Relaxed surfaces of HgBeSe2 (I-42d)

Miller indices refer to the conventional cell with roughly a = 5.8 Å, c = 10.9 Å. A slab's termination, or an adsorbate's site, needn't be the most stable one. Unless it was free, the lattice is the bulk crystal's, which may come from another functional.

A (103) slab (16 Be, 16 Hg and 32 Se atoms), relaxed in r2SCAN+rVV10:
64
Lattice="5.72 0 0 0 20.2634 0 0 0 26.3083" pbc="T T F"
Se 1.917 6.253 6.891
Se 1.109 9.762 7.738
Be 2.391 8.028 7.898
Se 4.256 19.959 7.851
Hg 5.58 5.637 8.137
Se 3.797 3.783 8.37
Se 0.89 13.87 8.434
Be 0.098 18.884 8.468
Hg 2.491 11.663 8.662
Hg 5.55 2.036 8.809
Se 4.241 7.978 9.064
Se 1.734 17.924 9.174
Hg 2.731 15.067 9.533
Be 5.642 9.6 9.607
Be 3.032 19.696 9.692
Se 1.927 1.348 10.131
Se 4.618 11.551 10.137
Be 2.943 3.403 10.413
Be 0.062 13.446 10.479
Se 1.367 4.878 10.884
Hg 2.868 6.955 11.003
Se 4.515 15.162 11.243
Hg 0.259 17.551 11.405
Se 1.075 9.041 11.499
Se 4.042 19.273 11.663
Hg 0.132 0.965 12.118
Hg 2.857 10.853 12.054
Se 4.374 3.157 12.163
Se 1.528 13.22 12.196
Be 0.144 4.767 12.701
Be 2.931 14.857 12.892
Se 4.723 6.682 13.022
Se 1.863 16.789 13.287
Be 0.071 8.614 13.417
Be 3.004 18.704 13.607
Se 1.514 0.051 14.145
Se 4.388 10.251 14.112
Hg 2.992 2.242 14.191
Hg 5.717 12.618 14.254
Se 1.182 4.198 14.646
Se 3.935 14.43 14.809
Hg 3.119 5.92 14.903
Se 1.655 8.309 15.065
Hg 0.008 16.516 15.305
Se 4.227 18.593 15.425
Be 2.922 10.025 15.83
Be 0.083 20.068 15.896
Se 4.787 1.86 16.178
Se 1.758 11.92 16.172
Be 0.172 3.775 16.616
Be 2.782 13.87 16.701
Hg 5.591 8.404 16.776
Se 4.594 5.547 17.135
Se 1.381 15.493 17.244
Hg 2.69 1.171 17.499
Hg 5.351 11.808 17.646
Be 2.958 4.587 17.84
Se 3.75 9.601 17.874
Se 0.937 19.688 17.938
Hg 2.72 17.834 18.172
Be 5.251 15.443 18.41
Se 1.396 3.512 18.457
Se 3.969 13.709 18.571
Se 4.777 17.218 19.417

A (001) slab (6 Be, 6 Hg and 12 Se atoms), relaxed in r2SCAN+rVV10:
24
Lattice="5.72 0 0 0 5.72 0 0 0 30.305" pbc="T T F"
Se 2.191 1.497 6.904
Hg 0.133 1.846 8.179
Be 2.546 0.375 8.659
Se 1.202 4.64 9.584
Se 4.166 1.156 9.91
Be 5.706 0.003 11.118
Hg 2.726 3.204 11.1
Se 1.094 1.477 12.414
Se 4.645 4.332 12.495
Hg 2.82 0.054 13.82
Be 5.718 2.855 13.796
Se 4.29 1.806 15.152
Se 1.43 3.939 15.152
Hg 0.04 0.054 16.485
Be 2.862 2.855 16.509
Se 3.935 4.332 17.81
Se 1.766 1.477 17.891
Be 2.874 0.003 19.187
Hg 0.134 3.204 19.205
Se 4.414 1.156 20.395
Se 1.658 4.64 20.721
Be 0.314 0.375 21.646
Hg 2.727 1.846 22.126
Se 0.669 1.497 23.401

A (110) slab (10 Be, 10 Hg and 20 Se atoms), relaxed in r2SCAN+rVV10 with the first 16 atoms held:
40
Lattice="6.7375 0 0 -1.8812 6.4695 0 0 0 32.8499" pbc="T T F"
Se 3.353 2.223 13.137
Be 3.369 0 13.391
Hg -0.941 3.235 13.391
Se -0.651 5.864 13.646
Se 2.718 5.864 15.159
Be 0 0 15.414
Hg 2.428 3.235 15.414
Se -0.016 2.223 15.668
Se -0.957 5.457 17.182
Hg 3.369 0 17.436
Be -0.941 3.235 17.436
Se 3.658 2.63 17.691
Se 0.289 2.63 19.204
Hg 0 0 19.458
Be 2.428 3.235 19.458
Se 2.412 5.457 19.713
Se 2.689 5.876 6.917
Se -0.22 2.268 7.407
Hg 2.03 3.494 7.677
Be 6.382 0.132 7.816
Se -0.931 5.472 9.101
Hg 3.434 0.022 9.242
Be 5.766 3.216 9.282
Se 3.639 2.627 9.621
Se 0.268 2.645 11.095
Hg 6.719 0.023 11.397
Be 2.418 3.232 11.387
Se 2.396 5.468 11.595
Se 3.336 2.233 21.255
Hg 5.778 3.258 21.453
Be 1.477 6.467 21.463
Se -0.673 5.879 21.755
Se 2.698 5.861 23.229
Hg 2.494 3.256 23.608
Be 4.825 6.45 23.568
Se 0.01 2.237 23.749
Be 5.442 3.367 25.034
Hg 2.971 0.26 25.173
Se -1.161 5.503 25.443
Se 3.63 2.641 25.933

A (102) slab (18 Be, 18 Hg and 36 Se atoms), relaxed in r2SCAN+rVV10 with the first 24 atoms held:
72
Lattice="5.72 0 0 0 15.7166 0 0 0 30.3221" pbc="T T F"
Se 1.43 3.839 12.953
Hg 2.86 1.613 13.2
Be 2.86 5.542 13.2
Se 1.79 7.507 13.2
Be 2.86 9.471 13.2
Hg 2.86 13.4 13.2
Se 1.07 15.365 13.2
Se 1.43 11.174 13.447
Se 4.29 9.616 14.914
Hg 0 3.46 15.161
Se 3.93 5.425 15.161
Hg 0 7.389 15.161
Be 0 11.319 15.161
Se 4.65 13.283 15.161
Be 0 15.248 15.161
Se 4.29 1.234 15.408
Se 1.43 15.392 16.875
Be 2.86 1.378 17.122
Se 1.79 3.343 17.122
Be 2.86 5.308 17.122
Hg 2.86 9.237 17.122
Se 1.07 11.201 17.122
Hg 2.86 13.166 17.122
Se 1.43 7.01 17.369
Se 4.302 2.317 6.91
Se 4.562 5.884 7.115
Se 3.854 13.703 7.193
Se 4.084 9.433 7.402
Hg 5.307 0.078 7.72
Be 5.335 3.992 7.783
Hg 5.324 11.677 7.806
Be 5.343 7.757 7.864
Hg 2.912 1.855 9.129
Hg 2.872 5.805 9.126
Se 1.367 7.978 9.099
Be 2.829 9.677 9.211
Be 2.892 13.626 9.183
Se 1.1 3.822 9.331
Se 1.775 11.661 9.257
Se 1.465 15.359 9.5
Se 4.28 13.786 10.979
Se 4.633 1.729 11.223
Se 3.902 9.596 11.217
Be 0.01 15.492 11.237
Be 5.712 3.692 11.271
Hg 5.648 7.599 11.333
Hg 5.713 11.553 11.264
Se 4.241 5.373 11.444
Se 4.241 5.477 18.878
Hg 5.648 3.251 18.989
Se 3.902 1.254 19.105
Be 5.712 7.158 19.051
Se 4.633 9.12 19.099
Be 0.01 11.074 19.085
Hg 5.713 15.013 19.058
Se 4.28 12.78 19.343
Se 1.465 11.207 20.822
Se 1.1 7.028 20.991
Be 2.829 1.172 21.111
Be 2.892 12.941 21.139
Se 1.775 14.906 21.065
Se 1.367 2.872 21.223
Hg 2.872 5.045 21.196
Hg 2.912 8.995 21.194
Be 5.343 3.093 22.458
Be 5.335 6.858 22.539
Hg 5.324 14.889 22.516
Hg 5.307 10.771 22.602
Se 4.084 1.417 22.92
Se 3.854 12.863 23.129
Se 4.562 4.966 23.207
Se 4.302 8.533 23.412
